Relaxed crystal structures

OsO2 (Pbcn), relaxed in PBEsol:
{"group": "Pbcn", "cell": {"a": 4.762, "b": 5.565, "c": 4.648}, "sites": [["Os", "4c", 0, 0.1191, 0.25], ["O", "8d", 0.2433, 0.3658, 0.0829]]}

OsO2 (P21/c), relaxed in PBEsol:
{"group": "P2_1/c", "cell": {"a": 5.628, "b": 4.813, "c": 5.427, "beta": 121.81}, "sites": [["Os", "4e", 0.2363, 0.9957, 0.0157], ["O", "4e", 0.1239, 0.1796, 0.2658], ["O", "4e", 0.3835, 0.6685, 0.2832]]}
